Relaxed structures: C2/m Ni3Sn4(100) on Im-3m Ta(100)

4 cells of Ni3Sn4(100) on 8 of Ta(100), with [01-1] along [001]; the film is strained by +3.2% and +0.0% in the plane and −1.2% along its normal. The learned potential PET-MAD placed the film on the substrate, for up to three pairs of terminations. DFT then relaxed up to 6 Å on each side of the interface, with the rest of the substrate held and the rest of the film rigid, and the same atoms of each slab alone.

The interface (24 Ni, 32 Sn and 56 Ta atoms), relaxed in r2SCAN+rVV10:
112
Lattice="-6.588 0 0 -3.294 -13.1761 0 0 0 34.56" pbc="T T F"
Ta -6.594 -9.883 6.535
Ta -3.3 -9.883 6.535
Ta -6.594 -6.589 6.535
Ta -3.3 -6.589 6.535
Ta -6.594 -3.295 6.535
Ta -3.3 -3.295 6.535
Ta -3.3 -0.001 6.535
Ta -0.006 -0.001 6.535
Ta -8.239 -11.532 7.975
Ta -4.945 -11.532 7.975
Ta -8.239 -8.238 7.975
Ta -4.945 -8.238 7.975
Ta -4.945 -4.944 7.975
Ta -1.651 -4.944 7.975
Ta -4.945 -1.65 7.975
Ta -1.651 -1.65 7.975
Ta -6.59 -9.884 9.641
Ta -3.296 -9.884 9.641
Ta -6.59 -6.59 9.641
Ta -3.296 -6.59 9.641
Ta -6.59 -3.296 9.641
Ta -3.296 -3.296 9.641
Ta -3.296 -0.002 9.641
Ta -0.002 -0.002 9.641
Ta -8.235 -11.529 11.319
Ta -4.941 -11.529 11.319
Ta -8.235 -8.235 11.319
Ta -4.941 -8.235 11.319
Ta -4.941 -4.941 11.319
Ta -1.647 -4.941 11.319
Ta -4.941 -1.647 11.319
Ta -1.647 -1.647 11.319
Ta -6.564 -9.896 12.959
Ta -3.273 -9.884 12.952
Ta -6.614 -6.563 12.984
Ta -3.309 -6.567 12.955
Ta -6.602 -3.291 12.997
Ta -3.314 -3.295 12.993
Ta -6.569 -0.019 12.969
Ta -3.278 -0.011 12.984
Ta -8.243 -8.263 14.523
Ta -8.207 -11.538 14.601
Ta -4.851 -11.531 14.581
Ta -4.926 -8.217 14.586
Ta -4.978 -4.961 14.625
Ta -1.651 -1.669 14.625
Ta -1.732 -4.903 14.656
Ta -4.934 -1.617 14.654
Ta -6.763 -6.667 16.079
Ta -6.44 -13.108 16.153
Ta -6.445 -9.952 16.201
Ta -3.214 -9.809 16.154
Ta -3.359 -6.649 16.325
Ta -3.484 -3.354 16.307
Ta -6.56 -3.219 16.261
Ta -6.581 -0.024 16.314
Ni -8.055 -11.588 17.44
Ni -8.05 -8.428 17.364
Ni -5.385 -5.162 17.417
Ni -1.844 -1.81 17.446
Sn -1.65 -4.603 18.158
Sn -5.532 -7.753 18.319
Sn -4.429 -1.172 18.308
Sn -3.79 -11.116 18.503
Sn -6.659 -10.638 19.329
Sn -2.406 -7.426 19.415
Sn -0.685 -0.843 19.409
Sn -4.683 -4.054 19.459
Ni -6.736 -5.759 19.909
Ni -2.672 -2.474 19.923
Ni -8.543 -12.414 20.043
Ni -4.453 -9.153 20.121
Ni -6.827 -8.337 20.713
Ni -2.591 -5.077 20.704
Ni -4.419 -11.687 20.844
Ni -5.149 -1.776 20.769
Sn -4.724 -6.715 21.248
Sn -7.17 -3.44 21.207
Sn -3.111 -0.14 21.228
Sn -8.879 -10.02 21.261
Sn -9.433 -13.123 22.431
Sn -7.766 -6.528 22.377
Sn -3.624 -3.231 22.389
Sn -5.357 -9.818 22.458
Ni -5.197 -12.318 23.223
Ni -7.668 -9.024 23.223
Ni -3.55 -5.73 23.223
Ni -6.021 -2.436 23.223
Sn -7.525 -11.513 24.075
Sn -3.408 -8.219 24.075
Sn -5.878 -4.925 24.075
Sn -1.761 -1.631 24.075
Sn -4.044 -11.36 25.255
Sn -6.515 -8.066 25.255
Sn -2.397 -4.772 25.255
Sn -4.868 -1.478 25.255
Ni -6.066 -13.004 25.664
Ni -8.536 -9.71 25.664
Ni -4.419 -6.416 25.664
Ni -6.889 -3.122 25.664
Ni -8.517 -12.316 26.404
Ni -4.399 -9.022 26.404
Ni -6.87 -5.728 26.404
Ni -2.752 -2.434 26.404
Sn -6.429 -10.654 27.16
Sn -2.311 -7.36 27.16
Sn -4.782 -4.066 27.16
Sn -0.664 -0.772 27.16
Sn -2.811 -10.382 28.082
Sn -5.282 -7.088 28.082
Sn -1.164 -3.794 28.082
Sn -3.635 -0.5 28.082

The strained slab of C2/m Ni3Sn4(100) alone (24 Ni and 32 Sn atoms), relaxed in r2SCAN+rVV10:
56
Lattice="-6.588 0 0 -3.294 -13.1761 0 0 0 24" pbc="T T F"
Ni -6.16 -5.47 6.849
Ni -2.074 -2.033 6.829
Ni -7.942 -11.806 6.852
Sn -3.671 -11.004 7.155
Sn -1.787 -4.435 7.341
Sn -6.137 -7.9 7.38
Sn -4.266 -1.036 7.397
Ni -8.33 -9.533 7.92
Sn -2.47 -7.244 8.349
Sn -6.301 -10.864 8.44
Sn -4.821 -4.086 8.376
Sn -0.652 -0.776 8.386
Ni -4.327 -9.096 8.995
Ni -2.751 -2.524 9.142
Ni -8.494 -12.374 9.191
Ni -6.89 -5.784 9.185
Ni -4.32 -11.698 9.823
Ni -6.777 -8.394 9.845
Ni -2.751 -5.07 9.771
Ni -5.187 -1.796 9.758
Sn -8.871 -10.04 10.338
Sn -4.765 -6.74 10.292
Sn -7.195 -3.425 10.284
Sn -3.066 -0.197 10.325
Sn -9.432 -13.158 11.491
Sn -5.315 -9.85 11.462
Sn -7.82 -6.561 11.462
Sn -3.691 -3.266 11.475
Ni -5.204 -12.349 12.29
Ni -7.675 -9.055 12.29
Ni -3.557 -5.761 12.29
Ni -6.028 -2.467 12.29
Sn -7.532 -11.544 13.143
Sn -3.414 -8.25 13.143
Sn -5.885 -4.956 13.143
Sn -1.767 -1.662 13.143
Sn -4.051 -11.391 14.323
Sn -6.521 -8.097 14.323
Sn -2.404 -4.803 14.323
Sn -4.874 -1.509 14.323
Ni -6.072 -13.035 14.732
Ni -8.543 -9.741 14.732
Ni -4.425 -6.447 14.732
Ni -6.896 -3.153 14.732
Ni -8.523 -12.347 15.472
Ni -4.405 -9.053 15.472
Ni -6.876 -5.759 15.472
Ni -2.758 -2.465 15.472
Sn -6.435 -10.685 16.228
Sn -2.318 -7.391 16.228
Sn -4.788 -4.097 16.228
Sn -0.671 -0.803 16.228
Sn -2.818 -10.413 17.15
Sn -5.288 -7.119 17.15
Sn -1.171 -3.825 17.15
Sn -3.641 -0.531 17.15

The interface (24 Ni, 32 Sn and 56 Ta atoms), relaxed in r2SCAN+rVV10:
112
Lattice="-6.588 0 0 -3.294 -13.1761 0 0 0 35.84" pbc="T T F"
Ta -6.594 -9.883 7.12
Ta -3.3 -9.883 7.12
Ta -6.594 -6.589 7.12
Ta -3.3 -6.589 7.12
Ta -6.594 -3.295 7.12
Ta -3.3 -3.295 7.12
Ta -3.3 -0.001 7.12
Ta -0.006 -0.001 7.12
Ta -8.239 -11.532 8.56
Ta -4.945 -11.532 8.56
Ta -8.239 -8.238 8.56
Ta -4.945 -8.238 8.56
Ta -4.945 -4.944 8.56
Ta -1.651 -4.944 8.56
Ta -4.945 -1.65 8.56
Ta -1.651 -1.65 8.56
Ta -6.59 -9.884 10.227
Ta -3.296 -9.884 10.227
Ta -6.59 -6.59 10.227
Ta -3.296 -6.59 10.227
Ta -6.59 -3.296 10.227
Ta -3.296 -3.296 10.227
Ta -3.296 -0.002 10.227
Ta -0.002 -0.002 10.227
Ta -8.235 -11.529 11.905
Ta -4.941 -11.529 11.905
Ta -8.235 -8.235 11.905
Ta -4.941 -8.235 11.905
Ta -4.941 -4.941 11.905
Ta -1.647 -4.941 11.905
Ta -4.941 -1.647 11.905
Ta -1.647 -1.647 11.905
Ta -6.583 -6.593 13.525
Ta -6.604 -3.293 13.55
Ta -6.591 -13.164 13.574
Ta -3.3 -13.163 13.596
Ta -6.584 -9.905 13.593
Ta -3.27 -9.903 13.571
Ta -3.273 -6.61 13.555
Ta -3.291 -3.282 13.556
Ta -4.931 -8.292 15.145
Ta -4.923 -4.927 15.122
Ta -8.221 -11.502 15.247
Ta -8.183 -8.247 15.238
Ta -1.664 -4.988 15.183
Ta -4.963 -1.654 15.205
Ta -1.656 -1.613 15.18
Ta -4.929 -11.553 15.258
Ta -3.421 -6.753 16.7
Ta -6.663 -3.423 16.691
Ta -3.277 -3.216 16.738
Ta -9.809 -13.136 16.781
Ta -6.514 -9.9 16.754
Ta -6.357 -6.523 16.838
Ta -3.268 -9.837 16.925
Ta -3.426 -0.058 16.908
Ni -4.714 -4.973 18.027
Ni -1.422 -1.613 18.003
Sn -7.935 -8.168 18.431
Sn -1.897 -5.078 18.377
Sn -4.993 -11.666 18.519
Sn -5.216 -1.949 18.496
Ni -7.51 -10.63 19.02
Ni -3.499 -7.059 19.248
Sn -3.421 -9.617 20.043
Sn -5.815 -6.223 20.034
Sn -7.505 -12.915 20.12
Sn -1.705 -2.806 20.199
Sn -6.469 -9.407 21.122
Sn -4.001 -12.669 21.213
Sn -4.825 -2.858 21.225
Sn -2.372 -6.071 21.305
Ni -8.499 -11.009 21.66
Ni -4.406 -7.787 21.676
Ni -6.872 -4.449 21.717
Ni -2.739 -1.084 21.814
Ni -6.805 -7.022 22.41
Ni -4.313 -10.302 22.503
Ni -2.713 -3.716 22.474
Ni -5.164 -0.435 22.485
Sn -6.408 -11.927 23.005
Sn -2.248 -8.706 22.987
Sn -4.78 -5.418 23.029
Sn -0.622 -2.105 23.031
Sn -9.427 -11.761 24.173
Sn -5.31 -8.467 24.173
Sn -7.78 -5.173 24.173
Sn -3.663 -1.879 24.173
Ni -5.185 -10.963 24.966
Ni -7.656 -7.669 24.966
Ni -3.538 -4.375 24.966
Ni -6.009 -1.081 24.966
Sn -7.522 -10.161 25.762
Sn -3.404 -6.867 25.762
Sn -5.875 -3.573 25.762
Sn -1.757 -0.279 25.762
Sn -4.086 -10.045 27.113
Sn -6.556 -6.751 27.113
Sn -2.439 -3.457 27.113
Sn -4.91 -0.163 27.113
Ni -6.112 -11.691 27.363
Ni -8.582 -8.397 27.363
Ni -4.465 -5.103 27.363
Ni -6.935 -1.809 27.363
Ni -8.525 -10.993 28.002
Ni -4.407 -7.699 28.002
Ni -6.878 -4.405 28.002
Ni -2.76 -1.111 28.002
Sn -4.103 -12.689 28.778
Sn -6.574 -9.395 28.778
Sn -2.456 -6.101 28.778
Sn -4.927 -2.807 28.778

The strained slab of C2/m Ni3Sn4(100) alone (24 Ni and 32 Sn atoms), relaxed in r2SCAN+rVV10:
56
Lattice="-6.588 0 0 -3.294 -13.1761 0 0 0 24" pbc="T T F"
Sn -5.403 -11.313 6.878
Sn -7.874 -8.019 6.879
Sn -3.756 -4.725 6.879
Sn -6.227 -1.431 6.879
Ni -7.603 -10.395 7.736
Ni -3.485 -7.101 7.736
Ni -5.956 -3.807 7.736
Ni -1.838 -0.513 7.736
Sn -7.579 -12.96 8.375
Sn -3.461 -9.666 8.375
Sn -5.932 -6.372 8.375
Sn -1.814 -3.078 8.375
Sn -3.937 -12.677 9.622
Sn -6.407 -9.383 9.623
Sn -2.29 -6.089 9.622
Sn -4.76 -2.795 9.623
Ni -8.491 -11.065 10.055
Ni -4.373 -7.771 10.055
Ni -6.844 -4.477 10.055
Ni -2.726 -1.183 10.055
Ni -4.291 -10.33 10.896
Ni -6.762 -7.036 10.896
Ni -2.644 -3.742 10.896
Ni -5.115 -0.448 10.896
Sn -6.379 -12.009 11.351
Sn -2.262 -8.715 11.351
Sn -4.732 -5.421 11.351
Sn -0.615 -2.127 11.351
Sn -9.403 -11.802 12.548
Sn -5.286 -8.508 12.548
Sn -7.756 -5.214 12.548
Sn -3.639 -1.92 12.548
Ni -5.161 -11.004 13.34
Ni -7.632 -7.71 13.34
Ni -3.514 -4.416 13.34
Ni -5.985 -1.122 13.34
Sn -7.498 -10.202 14.136
Sn -3.38 -6.908 14.136
Sn -5.851 -3.614 14.136
Sn -1.733 -0.32 14.136
Sn -4.062 -10.086 15.488
Sn -6.533 -6.792 15.488
Sn -2.415 -3.498 15.488
Sn -4.886 -0.203 15.488
Ni -6.088 -11.732 15.738
Ni -8.558 -8.438 15.738
Ni -4.441 -5.144 15.738
Ni -6.911 -1.85 15.738
Ni -8.501 -11.034 16.377
Ni -4.383 -7.74 16.377
Ni -6.854 -4.446 16.377
Ni -2.736 -1.152 16.377
Sn -4.079 -12.73 17.153
Sn -6.55 -9.436 17.153
Sn -2.432 -6.142 17.153
Sn -4.903 -2.848 17.153

The interface (24 Ni, 32 Sn and 56 Ta atoms), relaxed in r2SCAN+rVV10:
112
Lattice="-6.588 0 0 -3.294 -13.1761 0 0 0 34.56" pbc="T T F"
Ta -6.594 -9.883 6.514
Ta -3.3 -9.883 6.514
Ta -6.594 -6.589 6.514
Ta -3.3 -6.589 6.514
Ta -6.594 -3.295 6.514
Ta -3.3 -3.295 6.514
Ta -3.3 -0.001 6.514
Ta -0.006 -0.001 6.514
Ta -8.239 -11.532 7.954
Ta -4.945 -11.532 7.954
Ta -8.239 -8.238 7.954
Ta -4.945 -8.238 7.954
Ta -4.945 -4.944 7.954
Ta -1.651 -4.944 7.954
Ta -4.945 -1.65 7.954
Ta -1.651 -1.65 7.954
Ta -6.59 -9.884 9.621
Ta -3.296 -9.884 9.621
Ta -6.59 -6.59 9.621
Ta -3.296 -6.59 9.621
Ta -6.59 -3.296 9.621
Ta -3.296 -3.296 9.621
Ta -3.296 -0.002 9.621
Ta -0.002 -0.002 9.621
Ta -8.235 -11.529 11.299
Ta -4.941 -11.529 11.299
Ta -8.235 -8.235 11.299
Ta -4.941 -8.235 11.299
Ta -4.941 -4.941 11.299
Ta -1.647 -4.941 11.299
Ta -4.941 -1.647 11.299
Ta -1.647 -1.647 11.299
Ta -6.61 -9.928 12.944
Ta -3.297 -9.91 12.933
Ta -6.583 -6.557 12.942
Ta -3.288 -6.557 12.927
Ta -6.586 -3.27 12.975
Ta -3.277 -3.296 12.986
Ta -6.581 -0.013 12.996
Ta -3.303 -0.013 12.998
Ta -4.95 -8.258 14.464
Ta -8.25 -8.202 14.536
Ta -8.297 -11.525 14.629
Ta -4.912 -11.516 14.643
Ta -1.592 -4.999 14.628
Ta -4.963 -4.907 14.604
Ta -1.654 -1.628 14.625
Ta -4.926 -1.688 14.688
Ta -6.646 -9.843 15.995
Ta -6.6 -13.086 16.145
Ta -6.414 -6.734 16.13
Ta -3.357 -9.599 16.25
Ta -3.437 -6.671 16.172
Ta -3.102 -3.475 16.176
Ta -6.707 -3.183 16.33
Ta -0.022 -0.068 16.276
Ni -1.782 -1.33 17.619
Sn -8.327 -11.27 17.774
Sn -1.489 -5.367 17.869
Sn -4.459 -1.897 17.858
Sn -5.398 -8.567 18.087
Sn -4.968 -11.837 18.287
Ni -3.381 -7.187 18.585
Ni -6.003 -3.866 18.598
Ni -5.969 -6.347 19.142
Ni -7.343 -13.026 19.215
Ni -3.487 -9.845 19.163
Ni -1.886 -3.243 19.18
Sn -3.886 -4.821 19.549
Ni -6.546 -10.419 19.636
Sn -7.95 -8.184 19.647
Sn -6.633 -1.424 19.593
Sn -8.669 -11.35 20.816
Sn -2.881 -1.422 20.814
Sn -4.497 -7.928 20.906
Sn -6.982 -4.652 20.887
Ni -4.366 -10.433 21.541
Ni -2.746 -3.864 21.616
Ni -5.238 -0.589 21.568
Ni -6.846 -7.128 21.654
Sn -4.305 -12.948 22.416
Sn -6.697 -9.68 22.361
Sn -2.593 -6.331 22.441
Sn -5.083 -3.055 22.434
Sn -7.3 -12.741 23.582
Sn -3.183 -9.447 23.582
Sn -5.653 -6.153 23.582
Sn -1.536 -2.858 23.582
Ni -5.246 -11.112 24.091
Ni -7.716 -7.818 24.091
Ni -3.599 -4.524 24.091
Ni -6.069 -1.23 24.091
Ni -7.648 -10.387 24.835
Ni -3.531 -7.093 24.835
Ni -6.001 -3.799 24.835
Ni -1.884 -0.505 24.835
Sn -3.134 -12.06 25.369
Sn -5.604 -8.766 25.369
Sn -1.487 -5.472 25.369
Sn -3.957 -2.178 25.369
Sn -6.095 -11.795 26.582
Sn -8.566 -8.501 26.582
Sn -4.448 -5.207 26.582
Sn -6.919 -1.913 26.582
Ni -8.505 -11.035 27.221
Ni -4.388 -7.741 27.221
Ni -6.858 -4.447 27.221
Ni -2.741 -1.153 27.221
Sn -4.114 -10.107 28.098
Sn -6.585 -6.813 28.098
Sn -2.467 -3.519 28.098
Sn -4.938 -0.225 28.098

The strained slab of C2/m Ni3Sn4(100) alone (24 Ni and 32 Sn atoms), relaxed in r2SCAN+rVV10:
56
Lattice="-6.588 0 0 -3.294 -13.1761 0 0 0 24" pbc="T T F"
Sn -9.552 -12.061 6.937
Sn -5.434 -8.767 6.937
Sn -7.905 -5.473 6.937
Sn -3.787 -2.179 6.937
Ni -7.599 -10.482 7.636
Ni -3.482 -7.188 7.636
Ni -5.952 -3.894 7.636
Ni -1.835 -0.6 7.636
Ni -7.54 -13.078 8.262
Ni -3.423 -9.784 8.262
Ni -5.893 -6.49 8.262
Ni -1.776 -3.196 8.262
Sn -5.466 -11.434 8.518
Sn -7.937 -8.14 8.518
Sn -3.819 -4.846 8.518
Sn -6.29 -1.552 8.518
Sn -8.57 -11.286 9.895
Sn -4.452 -7.992 9.895
Sn -6.923 -4.697 9.895
Sn -2.805 -1.404 9.895
Ni -4.338 -10.493 10.64
Ni -6.809 -7.199 10.64
Ni -2.691 -3.905 10.64
Ni -5.162 -0.611 10.64
Sn -4.213 -12.988 11.462
Sn -6.684 -9.694 11.462
Sn -2.566 -6.4 11.462
Sn -5.037 -3.106 11.462
Sn -7.255 -12.793 12.635
Sn -3.138 -9.499 12.635
Sn -5.608 -6.205 12.635
Sn -1.491 -2.911 12.635
Ni -5.201 -11.164 13.143
Ni -7.672 -7.87 13.143
Ni -3.554 -4.576 13.143
Ni -6.025 -1.282 13.143
Ni -7.604 -10.44 13.887
Ni -3.486 -7.146 13.887
Ni -5.957 -3.852 13.887
Ni -1.839 -0.558 13.887
Sn -3.089 -12.112 14.422
Sn -5.559 -8.818 14.422
Sn -1.442 -5.524 14.422
Sn -3.913 -2.23 14.422
Sn -6.051 -11.847 15.634
Sn -8.521 -8.553 15.634
Sn -4.404 -5.259 15.634
Sn -6.874 -1.965 15.634
Ni -8.46 -11.088 16.274
Ni -4.343 -7.794 16.274
Ni -6.813 -4.5 16.274
Ni -2.696 -1.206 16.274
Sn -4.069 -10.159 17.15
Sn -6.54 -6.865 17.15
Sn -2.422 -3.571 17.15
Sn -4.893 -0.277 17.15
